Relaxed point defects in Sb4Te3Se3 (Cm)

Each is one defect in a periodic cell, named by the atoms that it adds and removes. Nearby atoms may have rearranged, and its site needn't be the most stable one. Unless it was free, the lattice is the bulk crystal's, which may come from another functional.

One interstitial Se atom (Sb20Se16Te15, charge +2), relaxed in r2SCAN+rVV10:
51
Lattice="-0.8616 -8.3175 7.1474 -10.1247 6.2381 0.0171 -9.2631 -6.2381 -7.1303" pbc="T T T"
Se -17.873 -2.094 -5.776
Te -11.362 -6.172 -4.988
Te -11.259 -2.237 -4.782
Sb -16.084 -4.112 -4.418
Sb -16.141 0.046 -3.988
Sb -9.834 -8.328 -3.822
Sb -9.843 -0.009 -3.502
Sb -9.612 -4.272 -3.432
Te -14.487 -6.13 -2.957
Te -14.473 -2.069 -2.881
Te -14.472 2.105 -2.826
Se -18.234 -4.042 -2.131
Se -8.026 -2.095 -2.098
Se -8.028 -6.199 -1.982
Te -11.707 -8.235 -1.456
Te -11.869 4.203 -1.365
Te -11.739 -4.165 -1.324
Te -11.859 -0.014 -1.341
Sb -16.701 -5.965 -0.862
Sb -6.44 0.006 -0.681
Sb -6.371 -8.286 -0.594
Sb -6.455 -4.091 -0.608
Sb -10.176 -2.053 0.041
Sb -10.216 2.095 -0.03
Sb -10.067 -10.424 0.06
Sb -10.15 -6.201 0.162
Se -13.476 -9.026 0.461
Se -15.16 -4.134 0.632
Se -5.117 2.149 0.57
Se -15.686 -8.136 0.655
Se -5.012 -6.217 0.695
Se -5.033 -1.995 0.679
Se -8.511 -12.452 1.376
Se -8.517 0.051 1.389
Se -8.495 -8.317 1.471
Se -8.511 -4.127 1.459
Te -2.219 -4.113 2.111
Te -12.303 -6.25 2.22
Te -12.316 -2.052 2.16
Sb -6.794 -10.348 2.844
Sb -6.769 -6.195 2.815
Sb -6.821 -1.993 2.795
Sb -10.762 -4.109 3.582
Sb -10.736 0.017 3.55
Te -5.189 -8.284 4.226
Te -5.246 -4.104 4.212
Se -8.971 -6.206 5.017
Se -9.024 -1.993 4.951
Te -2.559 -6.169 5.769
Sb -7.513 -4.22 6.293
Sb -0.917 -8.261 7.078

One interstitial Se atom (Sb20Se16Te15, charge +1, atomic moments summing to 0.7 μB), loosely relaxed in r2SCAN+rVV10:
51
Lattice="-0.8616 -8.3175 7.1474 -10.1247 6.2381 0.0171 -9.2631 -6.2381 -7.1303" pbc="T T T"
Sb -9.313 -6.205 -7.12
Se -17.793 -2.062 -5.777
Te -11.416 -6.196 -4.966
Te -11.286 -2.118 -4.895
Sb -16.085 -4.108 -4.401
Sb -16.046 0.18 -4.198
Sb -9.858 -8.296 -3.619
Sb -9.742 -4.175 -3.533
Sb -9.748 0.02 -3.492
Te -14.487 -6.17 -2.93
Te -14.483 -2.021 -2.887
Te -14.512 2.189 -2.767
Se -18.179 -4.08 -2.166
Se -7.976 -6.186 -2.144
Se -8.075 -2.112 -2.136
Te -11.811 -8.278 -1.358
Te -11.785 4.185 -1.364
Te -11.806 -4.153 -1.346
Te -11.822 0.013 -1.34
Sb -16.632 -6.035 -0.768
Sb -6.415 -8.251 -0.72
Sb -6.465 -0.093 -0.735
Sb -6.451 -4.12 -0.641
Sb -10.173 -10.372 0.025
Sb -10.174 -6.222 0.033
Sb -10.189 -2.068 0.026
Sb -10.159 2.116 0.035
Se -5.121 1.948 0.526
Se -5.018 -6.216 0.627
Se -15.189 -4.044 0.625
Se -5.039 -2.034 0.643
Se -14.712 -9.692 0.656
Se -14.909 -7.375 1.013
Se -8.522 -12.445 1.418
Se -8.51 -8.311 1.415
Se -8.528 -4.133 1.447
Se -8.518 0.025 1.417
Te -2.152 -4.134 2.148
Te -12.251 -2.08 2.193
Te -12.157 -6.138 2.272
Sb -6.784 -6.215 2.743
Sb -6.835 -10.318 2.793
Sb -6.806 -2.02 2.808
Sb -10.576 -4.092 3.622
Sb -10.681 0.019 3.582
Te -5.243 -4.166 4.144
Te -5.211 -8.295 4.198
Se -8.997 -6.287 4.947
Se -8.88 -1.992 5.06
Te -2.573 -6.211 5.771
Sb -7.44 -4.321 6.269

One interstitial Se atom (Sb20Se16Te15, charge +1, atomic moments summing to 0.7 μB), relaxed in HSE06:
51
Lattice="-0.8616 -8.3175 7.1474 -10.1247 6.2381 0.0171 -9.2631 -6.2381 -7.1303" pbc="T T T"
Se -17.766 -2.078 -5.803
Te -11.364 -6.204 -4.957
Te -11.264 -2.117 -4.898
Sb -16.061 -4.1 -4.393
Sb -16.027 0.211 -4.175
Sb -9.882 -8.298 -3.602
Sb -9.761 -4.167 -3.524
Sb -9.768 0.018 -3.471
Te -14.51 -6.179 -2.94
Te -14.503 -2.022 -2.906
Te -14.524 2.2 -2.769
Se -7.996 -6.161 -2.124
Se -18.175 -4.08 -2.127
Se -8.104 -2.098 -2.132
Te -11.756 -8.284 -1.361
Te -11.721 4.185 -1.357
Te -11.757 -4.153 -1.346
Te -11.771 0.011 -1.334
Sb -16.709 -6.041 -0.774
Sb -6.469 -8.282 -0.721
Sb -6.517 -4.145 -0.66
Sb -6.518 -0.109 -0.715
Sb -10.116 -14.51 0.029
Sb -10.146 -10.362 0.038
Sb -10.147 -6.199 0.04
Sb -10.15 -2.052 0.023
Sb -10.111 2.127 0.027
Se -5.183 1.944 0.533
Se -14.697 -9.658 0.618
Se -5.089 -6.201 0.606
Se -15.243 -4.028 0.626
Se -5.106 -2.017 0.641
Se -14.962 -7.386 1.037
Se -8.518 -12.445 1.397
Se -8.51 -8.327 1.392
Se -8.531 -4.155 1.418
Se -8.509 0.002 1.388
Te -2.097 -4.137 2.155
Te -12.202 -2.074 2.197
Te -12.133 -6.137 2.271
Sb -6.769 -6.208 2.73
Sb -6.809 -10.283 2.783
Sb -6.785 -2.016 2.803
Sb -10.587 -4.124 3.633
Sb -10.706 0 3.585
Te -5.264 -4.186 4.125
Te -5.228 -8.287 4.188
Se -9.036 -6.288 4.946
Se -8.877 -1.982 5.093
Te -2.507 -6.228 5.768
Sb -7.454 -4.354 6.299

One interstitial Se atom (Sb20Se16Te15), relaxed in HSE06:
51
Lattice="-0.8616 -8.3175 7.1474 -10.1247 6.2381 0.0171 -9.2631 -6.2381 -7.1303" pbc="T T T"
Se -17.78 -2.078 -5.811
Te -11.377 -6.197 -4.977
Te -11.262 -2.095 -4.863
Sb -16.062 -4.084 -4.382
Sb -15.977 0.202 -4.205
Sb -9.873 -8.297 -3.618
Sb -9.79 -4.16 -3.529
Sb -9.722 0.026 -3.461
Te -14.52 -6.175 -2.948
Te -14.487 -2.063 -2.881
Te -14.505 2.188 -2.775
Se -7.951 -6.172 -2.125
Se -18.214 -4.062 -2.123
Se -8.097 -2.105 -2.107
Te -11.754 -8.286 -1.366
Te -11.77 0.012 -1.352
Te -11.733 4.191 -1.361
Te -11.779 -4.157 -1.333
Sb -16.704 -6.047 -0.758
Sb -6.473 -8.284 -0.727
Sb -6.51 -4.186 -0.671
Sb -6.527 -0.12 -0.719
Sb -10.121 -14.502 0.013
Sb -10.148 -6.2 0.035
Sb -10.172 -2.045 0.034
Sb -10.115 2.134 0.022
Sb -10.135 -10.358 0.054
Se -5.199 1.963 0.535
Se -14.716 -9.68 0.62
Se -5.069 -6.221 0.619
Se -15.245 -4.052 0.647
Se -5.111 -2.012 0.644
Se -14.942 -7.371 0.991
Se -8.517 -12.448 1.408
Se -8.508 -8.326 1.397
Se -8.525 -4.153 1.412
Se -8.523 -0.007 1.39
Te -2.104 -4.119 2.148
Te -12.217 -2.054 2.213
Te -12.119 -6.17 2.261
Sb -6.766 -6.202 2.736
Sb -6.807 -10.297 2.791
Sb -6.797 -2.013 2.79
Sb -10.593 -4.134 3.62
Sb -10.689 0.007 3.607
Te -5.256 -4.174 4.107
Te -5.234 -8.293 4.204
Se -9.032 -6.296 4.957
Se -8.924 -1.959 5.057
Te -2.513 -6.199 5.782
Sb -7.429 -4.327 6.295

One interstitial Se atom (Sb20Se16Te15, charge -2), relaxed in HSE06:
51
Lattice="-0.8616 -8.3175 7.1474 -10.1247 6.2381 0.0171 -9.2631 -6.2381 -7.1303" pbc="T T T"
Se -14.225 -4.002 -6.451
Se -17.68 -2.008 -5.706
Te -11.713 -6.612 -5.525
Te -11.294 -1.684 -5.104
Sb -15.895 -4.115 -4.375
Sb -15.997 -0.009 -4.209
Sb -11.919 -4.23 -3.751
Sb -9.939 -7.856 -3.678
Te -14.426 -6.263 -2.982
Se -9.612 -5.07 -2.977
Te -14.369 -2.05 -2.925
Te -14.377 2.023 -2.799
Se -17.939 -4.03 -1.959
Se -7.986 -2.035 -1.987
Se -7.493 -6.623 -1.904
Te -11.737 -8.207 -1.407
Te -11.602 4.137 -1.415
Te -11.593 0.046 -1.298
Te -12.17 -3.85 -0.78
Sb -6.513 -0.233 -0.804
Sb -6.304 -4.364 -0.607
Sb -16.397 -2.256 -0.571
Sb -16.609 -6.228 -0.531
Sb -10.258 -5.931 -0.318
Sb -9.918 -10.269 0.082
Sb -10.008 2.13 0.102
Sb -10.03 -1.972 0.154
Se -5.103 -2.201 0.617
Se -15.179 -8.327 0.668
Se -4.854 -6.132 0.785
Se -15.088 -4.528 0.985
Se -8.444 -12.411 1.362
Se -8.311 -8.341 1.431
Se -8.391 -4.202 1.433
Se -8.431 -0.004 1.448
Te -11.954 -6.237 2.212
Te -1.936 -4.085 2.224
Te -12.067 -1.98 2.335
Sb -6.731 -2.111 2.799
Sb -6.677 -10.474 2.884
Sb -6.64 -6.206 2.86
Sb -10.428 -8.248 3.642
Sb -10.436 -4.19 3.6
Sb -10.583 0.069 3.689
Te -5.131 -8.358 4.249
Te -5.123 -4.117 4.27
Se -8.807 -6.235 5.024
Se -8.877 -2.027 5.054
Te -2.41 -6.129 5.816
Sb -7.207 -4.092 6.569
Sb -10.96 -2.048 7.095

One interstitial Se atom (Sb20Se16Te15, charge +2), relaxed in HSE06:
51
Lattice="-0.8616 -8.3175 7.1474 -10.1247 6.2381 0.0171 -9.2631 -6.2381 -7.1303" pbc="T T T"
Se -17.875 -2.099 -5.783
Te -11.331 -6.165 -4.988
Te -11.246 -2.21 -4.782
Sb -16.056 -4.104 -4.403
Sb -16.092 0.064 -3.978
Sb -9.859 -8.342 -3.854
Sb -9.87 -0.022 -3.494
Sb -9.65 -4.272 -3.435
Te -14.507 -6.13 -2.981
Te -14.5 -2.069 -2.867
Te -14.474 2.113 -2.822
Se -18.246 -4.056 -2.085
Se -8.035 -2.084 -2.069
Se -8.03 -6.165 -2.001
Te -11.684 -8.217 -1.441
Te -11.819 4.197 -1.367
Te -11.691 -4.164 -1.329
Te -11.815 -0.017 -1.336
Sb -16.756 -5.989 -0.854
Sb -6.5 -0.038 -0.663
Sb -6.443 -8.309 -0.582
Sb -6.529 -4.122 -0.619
Sb -10.134 -2.044 0.035
Sb -10.18 2.106 -0.03
Sb -10.036 -10.416 0.054
Sb -10.127 -6.183 0.158
Se -13.459 -8.988 0.449
Se -15.23 -4.11 0.631
Se -5.177 2.156 0.578
Se -15.671 -8.14 0.664
Se -5.073 -6.226 0.693
Se -5.095 -1.98 0.684
Se -8.511 -12.45 1.329
Se -8.491 -8.333 1.444
Se -8.499 -4.143 1.43
Se -8.506 0.035 1.368
Te -2.198 -4.125 2.099
Te -12.256 -6.249 2.224
Te -12.285 -2.048 2.156
Sb -6.764 -10.33 2.844
Sb -6.732 -6.195 2.809
Sb -6.781 -1.985 2.797
Sb -10.778 -4.109 3.592
Sb -10.749 -0.012 3.568
Te -5.193 -8.295 4.212
Te -5.252 -4.117 4.202
Se -9.044 -1.969 4.98
Se -8.983 -6.179 5.056
Te -2.513 -6.18 5.767
Sb -7.536 -4.27 6.307
Sb -0.871 -8.242 7.065

One interstitial Te atom (Sb20Se15Te16), relaxed in r2SCAN+rVV10:
51
Lattice="-0.8616 -8.3175 7.1474 -10.1247 6.2381 0.0171 -9.2631 -6.2381 -7.1303" pbc="T T T"
Se -17.761 -2.011 -5.767
Te -11.401 -6.149 -4.974
Te -11.22 -2.034 -4.807
Sb -16.091 -4.077 -4.389
Sb -15.988 0.191 -4.204
Sb -9.794 -8.25 -3.614
Sb -9.719 -4.158 -3.513
Sb -9.615 0.039 -3.431
Te -14.478 -6.125 -2.949
Te -14.445 -2.037 -2.873
Te -14.464 2.195 -2.751
Se -18.213 -3.998 -2.176
Se -7.957 -6.176 -2.121
Se -8.047 -2.141 -2.103
Te -11.75 -8.228 -1.356
Te -11.752 4.219 -1.351
Te -11.787 -4.146 -1.314
Te -11.768 0.037 -1.337
Sb -16.66 -6.027 -0.814
Sb -6.373 -8.241 -0.711
Sb -6.447 -0.116 -0.732
Sb -6.4 -4.135 -0.633
Sb -10.158 -14.48 0.035
Sb -10.099 -6.197 0.026
Sb -10.133 2.146 0.045
Sb -10.149 -10.336 0.064
Sb -10.172 -2.049 0.057
Se -5.145 1.89 0.54
Se -14.559 -9.898 0.612
Se -4.96 -6.214 0.646
Se -15.161 -4.031 0.659
Se -5.013 -2.039 0.656
Te -14.689 -7.388 0.918
Se -8.491 -12.414 1.436
Se -8.467 -8.292 1.436
Se -8.515 0.026 1.43
Se -8.479 -4.098 1.474
Te -2.12 -4.085 2.161
Te -12.216 -2.037 2.234
Te -12.016 -6.113 2.336
Sb -6.797 -10.311 2.804
Sb -6.736 -6.195 2.761
Sb -6.792 -1.999 2.806
Sb -10.499 -4.05 3.646
Sb -10.652 0.07 3.612
Te -5.197 -4.134 4.132
Te -5.18 -8.288 4.237
Se -8.925 -6.261 4.992
Se -8.858 -1.917 5.061
Te -2.557 -6.148 5.804
Sb -7.358 -4.295 6.285

One interstitial Te atom (Sb20Se15Te16, charge +2), loosely relaxed in r2SCAN+rVV10:
51
Lattice="-0.8616 -8.3175 7.1474 -10.1247 6.2381 0.0171 -9.2631 -6.2381 -7.1303" pbc="T T T"
Se -17.685 -2.093 -5.713
Te -11.362 -6.2 -4.963
Te -11.41 -2.014 -5.012
Sb -16.036 -0.027 -4.45
Sb -16 -4.139 -4.324
Sb -9.854 -4.109 -3.636
Sb -9.786 -8.252 -3.524
Te -14.49 2.145 -3.104
Te -14.42 -2.062 -2.946
Te -14.402 -6.2 -2.847
Se -8.11 -6.235 -2.212
Se -8.093 -1.9 -2.221
Se -18.108 -4.125 -2.093
Te -11.802 -8.298 -1.365
Te -11.785 -4.101 -1.36
Te -11.703 0.008 -1.365
Te -11.696 4.163 -1.329
Sb -6.863 -4.114 -1.108
Sb -6.426 -8.427 -0.774
Sb -16.527 -6.248 -0.688
Sb -6.338 0.07 -0.659
Sb -10.151 -10.394 -0.012
Sb -10.187 -6.197 0.009
Te -4.181 -4.465 -0.016
Sb -10.09 -2.076 0.036
Sb -20.203 -8.31 0.053
Sb -10.052 2.068 0.069
Se -15.103 -8.308 0.63
Se -15.183 -4.138 0.611
Se -4.971 2.109 0.631
Se -4.762 -1.734 0.83
Se -4.727 -6.846 0.961
Se -8.414 -4.184 1.31
Se -8.492 -12.451 1.395
Se -8.458 -8.277 1.365
Se -8.43 -0.039 1.449
Te -12.25 -6.188 2.172
Te -12.086 -2.107 2.25
Te -1.998 -4.187 2.257
Sb -6.869 -10.288 2.712
Sb -6.63 -2.031 2.841
Sb -6.73 -6.237 2.861
Sb -10.652 -8.289 3.516
Sb -10.578 -4.21 3.591
Sb -10.492 -0.089 3.646
Te -5.075 -4.183 4.228
Te -5.184 -8.342 4.254
Se -8.797 -6.243 5.026
Se -8.853 -2.082 5.017
Te -2.464 -6.267 5.763
Sb -7.208 -4.176 6.421

One interstitial Te atom (Sb20Se15Te16, charge +4), relaxed in r2SCAN+rVV10:
51
Lattice="-0.8616 -8.3175 7.1474 -10.1247 6.2381 0.0171 -9.2631 -6.2381 -7.1303" pbc="T T T"
Se -17.718 -2.031 -5.754
Te -11.378 -6.148 -5.033
Te -11.382 -2.064 -5.016
Sb -15.996 -4.209 -4.418
Sb -16.048 0.202 -4.419
Sb -9.701 -4.116 -3.738
Sb -9.872 -8.234 -3.603
Sb -9.794 -0.058 -3.626
Te -14.363 -6.206 -2.952
Te -14.53 -2.01 -3.04
Te -14.398 2.152 -2.979
Se -7.998 -6.133 -2.184
Se -18.199 -4.109 -2.172
Se -7.946 -2.042 -2.152
Te -11.781 -8.237 -1.359
Te -11.591 -4.139 -1.411
Te -11.702 0.137 -1.304
Te -11.672 4.153 -1.349
Sb -6.717 -8.256 -0.878
Sb -16.552 -6.36 -0.829
Sb -6.419 -4.074 -0.801
Sb -6.277 -0.002 -0.686
Te -13.426 -2.021 -0.239
Sb -10.175 -10.33 -0.038
Sb -20.213 -8.266 -0.011
Sb -10.034 -6.23 0.061
Sb -9.818 -2.079 0.09
Sb -9.967 2.224 0.148
Se -15.151 -4.144 0.52
Se -15.119 -8.265 0.6
Se -5.118 -6.187 0.626
Se -4.939 -2.021 0.59
Se -4.946 2.09 0.624
Se -8.425 -12.422 1.318
Se -8.503 -8.292 1.404
Se -8.42 -4.137 1.38
Se -8.377 0.008 1.419
Te -12.159 -6.219 2.176
Te -2.102 -4.096 2.151
Te -12.028 -2.077 2.307
Sb -6.655 -10.277 2.783
Sb -6.619 -2.046 2.782
Sb -6.711 -6.191 2.901
Sb -10.598 0.178 3.631
Sb -10.482 -4.325 3.679
Te -5.086 -8.272 4.21
Te -5.083 -4.148 4.215
Se -8.898 -6.198 5.035
Se -8.814 -2.043 5.026
Te -2.5 -6.186 5.749
Sb -7.214 -4.125 6.448

One interstitial Te atom (Sb20Se15Te16, charge +1, atomic moments summing to 0.7 μB), loosely relaxed in r2SCAN+rVV10:
51
Lattice="-0.8616 -8.3175 7.1474 -10.1247 6.2381 0.0171 -9.2631 -6.2381 -7.1303" pbc="T T T"
Sb -9.292 -6.174 -7.097
Se -17.747 -2.013 -5.753
Te -11.401 -6.168 -4.963
Te -11.221 -2.07 -4.845
Sb -16.078 -4.092 -4.397
Sb -16.017 0.186 -4.172
Sb -9.807 -8.257 -3.614
Sb -9.706 -4.173 -3.512
Sb -9.653 0.033 -3.446
Te -14.462 -6.13 -2.943
Te -14.448 -2.007 -2.874
Te -14.489 2.211 -2.73
Se -18.169 -4.021 -2.172
Se -7.966 -6.176 -2.117
Se -8.059 -2.125 -2.13
Te -11.752 -8.235 -1.35
Te -11.74 4.206 -1.359
Te -11.778 -4.138 -1.323
Te -11.772 0.045 -1.327
Sb -16.646 -6.01 -0.818
Sb -6.372 -8.229 -0.709
Sb -6.447 -0.109 -0.736
Sb -6.412 -4.11 -0.615
Sb -10.108 -6.195 0.026
Sb -10.158 -2.049 0.045
Sb -10.138 -10.34 0.054
Sb -10.127 2.14 0.051
Se -5.132 1.886 0.523
Se -14.553 -9.884 0.637
Se -4.976 -6.195 0.641
Se -15.157 -4.013 0.641
Se -5.007 -2.034 0.649
Te -14.707 -7.391 0.967
Se -8.492 -12.422 1.42
Se -8.465 -8.287 1.432
Se -8.498 0.04 1.433
Se -8.485 -4.096 1.479
Te -2.121 -4.096 2.163
Te -12.203 -2.049 2.222
Te -12.047 -6.082 2.324
Sb -6.8 -10.301 2.792
Sb -6.743 -6.196 2.758
Sb -6.776 -2 2.811
Sb -10.656 0.065 3.599
Sb -10.496 -4.036 3.653
Te -5.183 -8.283 4.217
Te -5.208 -4.14 4.152
Se -8.942 -6.254 4.977
Se -8.833 -1.936 5.078
Te -2.542 -6.174 5.798
Sb -7.38 -4.314 6.294

One interstitial Te atom (Sb20Se15Te16, charge +3, atomic moments summing to 0.7 μB), relaxed in r2SCAN+rVV10:
51
Lattice="-0.8616 -8.3175 7.1474 -10.1247 6.2381 0.0171 -9.2631 -6.2381 -7.1303" pbc="T T T"
Se -17.732 -2.045 -5.739
Te -11.348 -6.168 -5.052
Te -11.364 -2.078 -4.996
Sb -15.995 -4.214 -4.422
Sb -16.024 0.174 -4.408
Sb -9.679 -4.136 -3.718
Sb -9.832 -8.244 -3.6
Sb -9.785 -0.057 -3.606
Te -14.345 -6.209 -2.974
Te -14.491 -2.036 -3.044
Te -14.411 2.146 -2.955
Se -7.976 -6.174 -2.169
Se -18.163 -4.093 -2.15
Se -8.02 -1.974 -2.193
Te -11.524 -4.199 -1.468
Te -11.766 -8.265 -1.356
Te -11.681 4.152 -1.356
Te -11.769 0.145 -1.317
Sb -6.655 -8.237 -0.839
Sb -16.539 -6.355 -0.808
Sb -6.432 -4.033 -0.756
Sb -6.3 0.015 -0.708
Te -13.442 -2.027 -0.201
Sb -10.148 -10.344 -0.018
Sb -20.198 -8.275 -0.012
Sb -10.048 -6.244 0.027
Sb -9.861 -2.09 0.041
Sb -9.989 2.205 0.133
Se -15.1 -8.279 0.604
Se -15.123 -4.21 0.571
Se -4.941 -2 0.573
Se -4.943 2.079 0.608
Se -5.195 -6.008 0.667
Se -8.382 -12.457 1.277
Se -8.485 -8.314 1.425
Se -8.462 -4.107 1.363
Se -8.388 0.005 1.42
Te -12.172 -6.206 2.15
Te -2.096 -4.095 2.167
Te -12.035 -2.059 2.32
Sb -6.664 -10.299 2.764
Sb -6.638 -2.03 2.793
Sb -6.758 -6.151 2.872
Sb -10.581 0.184 3.64
Sb -10.498 -4.328 3.655
Te -5.109 -8.255 4.172
Te -5.104 -4.14 4.234
Se -8.786 -2.051 4.996
Se -8.925 -6.181 5.074
Te -2.489 -6.187 5.762
Sb -7.219 -4.132 6.439

One interstitial Te atom (Sb20Se15Te16, charge +1, atomic moments summing to 0.7 μB), relaxed in HSE06:
51
Lattice="-0.8616 -8.3175 7.1474 -10.1247 6.2381 0.0171 -9.2631 -6.2381 -7.1303" pbc="T T T"
Se -17.722 -2.035 -5.78
Te -11.345 -6.182 -4.955
Te -11.203 -2.077 -4.857
Sb -16.058 -4.088 -4.386
Sb -15.982 0.215 -4.145
Sb -9.83 -8.262 -3.596
Sb -9.716 -4.163 -3.504
Sb -9.68 0.026 -3.431
Te -14.488 -6.148 -2.95
Te -14.469 -2.009 -2.893
Te -14.496 2.226 -2.739
Se -7.978 -6.159 -2.097
Se -18.159 -4.024 -2.134
Se -8.096 -2.1 -2.127
Te -11.707 -8.247 -1.347
Te -11.723 -4.141 -1.328
Te -11.719 0.043 -1.319
Te -11.681 4.209 -1.345
Sb -16.719 -6.04 -0.824
Sb -6.426 -8.266 -0.707
Sb -6.494 -0.112 -0.712
Sb -6.468 -4.13 -0.633
Sb -10.093 -6.179 0.028
Sb -10.123 -2.037 0.039
Sb -10.085 2.152 0.043
Sb -10.097 -14.48 0.058
Sb -10.109 -10.339 0.066
Se -5.188 1.9 0.53
Se -14.558 -9.827 0.604
Se -5.049 -6.171 0.626
Se -5.076 -2.019 0.647
Se -15.201 -3.998 0.653
Te -14.73 -7.364 0.994
Se -8.486 -12.421 1.395
Se -8.465 -8.304 1.41
Se -8.486 0.017 1.406
Se -8.49 -4.118 1.452
Te -2.068 -4.097 2.168
Te -12.158 -2.047 2.225
Te -12.038 -6.084 2.312
Sb -6.731 -6.185 2.75
Sb -6.769 -10.26 2.783
Sb -6.758 -2.001 2.81
Sb -10.682 0.042 3.597
Sb -10.516 -4.077 3.659
Te -5.228 -4.16 4.131
Te -5.2 -8.267 4.211
Se -8.981 -6.255 4.979
Se -8.831 -1.93 5.104
Te -2.476 -6.191 5.793
Sb -7.395 -4.343 6.32

One interstitial Te atom (Sb20Se15Te16), relaxed in HSE06:
51
Lattice="-0.8616 -8.3175 7.1474 -10.1247 6.2381 0.0171 -9.2631 -6.2381 -7.1303" pbc="T T T"
Se -17.737 -2.035 -5.79
Te -11.351 -6.16 -4.96
Te -11.217 -2.02 -4.83
Sb -16.051 -4.073 -4.375
Sb -15.946 0.217 -4.178
Sb -9.81 -8.267 -3.603
Sb -9.754 -4.147 -3.521
Sb -9.642 0.03 -3.427
Te -14.49 -6.141 -2.951
Te -14.456 -2.036 -2.895
Te -14.471 2.214 -2.752
Se -7.973 -6.156 -2.099
Se -18.218 -3.996 -2.132
Se -8.083 -2.118 -2.093
Te -11.703 -8.238 -1.351
Te -11.694 4.214 -1.359
Te -11.738 -4.149 -1.326
Te -11.721 0.034 -1.341
Sb -16.723 -6.059 -0.815
Sb -6.431 -8.281 -0.711
Sb -6.466 -4.164 -0.65
Sb -6.507 -0.125 -0.719
Sb -10.107 -14.471 0.041
Sb -10.077 -6.182 0.029
Sb -10.09 2.161 0.043
Sb -10.111 -10.32 0.078
Sb -10.131 -2.033 0.053
Se -5.198 1.906 0.55
Se -14.561 -9.872 0.599
Se -5.028 -6.195 0.633
Se -15.202 -4.014 0.677
Se -5.082 -2.016 0.655
Te -14.728 -7.38 0.938
Se -8.477 -12.418 1.411
Se -8.459 -8.302 1.412
Se -8.474 -4.122 1.447
Se -8.499 0.007 1.403
Te -2.083 -4.082 2.168
Te -12.175 -2.032 2.24
Te -12.023 -6.128 2.314
Sb -6.756 -10.272 2.798
Sb -6.709 -6.185 2.759
Sb -6.761 -2 2.802
Sb -10.527 -4.088 3.641
Sb -10.671 0.053 3.614
Te -5.211 -4.152 4.123
Te -5.196 -8.271 4.239
Se -8.972 -6.263 4.998
Se -8.871 -1.901 5.08
Te -2.493 -6.159 5.799
Sb -7.372 -4.323 6.32

One interstitial Te atom (Sb20Se15Te16, charge -2), relaxed in HSE06:
51
Lattice="-0.8616 -8.3175 7.1474 -10.1247 6.2381 0.0171 -9.2631 -6.2381 -7.1303" pbc="T T T"
Se -14.212 -3.974 -6.448
Se -17.704 -1.997 -5.7
Te -11.735 -6.608 -5.521
Sb -15.904 -4.113 -4.384
Sb -16.007 -0.034 -4.188
Sb -11.987 -4.17 -3.828
Sb -9.932 -7.856 -3.693
Te -14.418 -6.259 -3.027
Te -9.453 -4.953 -3.024
Te -14.37 -2.054 -2.933
Te -14.38 2.003 -2.771
Se -7.982 -1.987 -1.965
Se -7.448 -6.711 -1.874
Se -17.888 -4.049 -1.935
Te -11.742 -8.185 -1.42
Te -11.619 4.138 -1.412
Te -11.592 0.041 -1.308
Te -12.203 -3.865 -0.806
Sb -6.492 -0.193 -0.794
Sb -16.598 -6.226 -0.553
Sb -6.287 -4.382 -0.589
Sb -16.337 -2.313 -0.52
Sb -10.286 -5.923 -0.302
Sb -9.937 -10.267 0.074
Sb -10.044 2.12 0.113
Sb -10.046 -1.979 0.157
Se -5.09 -2.22 0.618
Se -15.183 -8.351 0.692
Se -4.837 -6.132 0.805
Se -15.056 -4.576 1.027
Se -8.442 -12.391 1.312
Se -8.28 -8.362 1.436
Se -8.452 -0.004 1.444
Se -8.406 -4.211 1.453
Te -12.182 -9.961 2.006
Te -11.978 -6.238 2.246
Te -1.96 -4.11 2.211
Te -12.073 -1.981 2.332
Sb -6.737 -2.119 2.786
Sb -6.682 -10.484 2.898
Sb -6.645 -6.214 2.87
Sb -10.425 -8.234 3.65
Sb -10.451 -4.193 3.599
Sb -10.599 0.063 3.676
Te -5.121 -8.363 4.252
Te -5.128 -4.105 4.284
Se -8.813 -6.255 5.015
Se -8.889 -2.016 5.045
Te -2.418 -6.116 5.807
Sb -7.204 -4.071 6.574
Sb -10.982 -2.055 7.083

One interstitial Te atom (Sb20Se15Te16, charge +2), relaxed in HSE06:
51
Lattice="-0.8616 -8.3175 7.1474 -10.1247 6.2381 0.0171 -9.2631 -6.2381 -7.1303" pbc="T T T"
Se -17.662 -2.089 -5.747
Te -11.356 -6.2 -4.965
Te -11.392 -2.012 -5.021
Sb -15.982 0.007 -4.409
Sb -15.985 -4.122 -4.31
Sb -9.832 -4.123 -3.617
Sb -9.837 -8.232 -3.548
Te -14.467 2.169 -3.06
Te -14.408 -2.076 -2.964
Te -14.41 -6.215 -2.868
Se -8.078 -6.115 -2.165
Se -8.147 -1.915 -2.247
Se -18.112 -4.109 -2.084
Te -11.75 -8.29 -1.369
Te -11.739 -4.095 -1.351
Te -11.646 -0.001 -1.391
Te -11.665 4.169 -1.312
Sb -6.829 -4.044 -1.002
Sb -6.471 -8.502 -0.771
Sb -16.547 -6.304 -0.682
Sb -6.389 0.072 -0.633
Te -4.149 -4.794 -0.098
Sb -10.136 -10.382 -0.014
Sb -20.179 -8.276 0.049
Sb -10.157 -6.139 0.026
Sb -10.045 -2.07 0.026
Sb -10.045 2.106 0.077
Se -15.249 -4.149 0.625
Se -5.029 2.102 0.629
Se -15.143 -8.268 0.656
Se -4.957 -1.817 0.715
Se -4.731 -6.984 1.033
Se -8.426 -8.314 1.338
Se -8.426 -4.167 1.285
Se -8.478 -12.473 1.395
Se -8.433 -0.021 1.446
Te -12.218 -6.16 2.175
Te -1.971 -4.155 2.22
Te -12.026 -2.06 2.241
Sb -6.904 -10.283 2.716
Sb -6.609 -2 2.794
Sb -6.697 -6.211 2.934
Sb -10.68 -8.325 3.482
Sb -10.614 -4.185 3.62
Sb -10.476 -0.072 3.649
Te -5.075 -4.153 4.191
Te -5.232 -8.34 4.251
Se -8.768 -6.176 5.016
Se -8.911 -2.05 5.057
Te -2.423 -6.254 5.745
Sb -7.274 -4.22 6.419
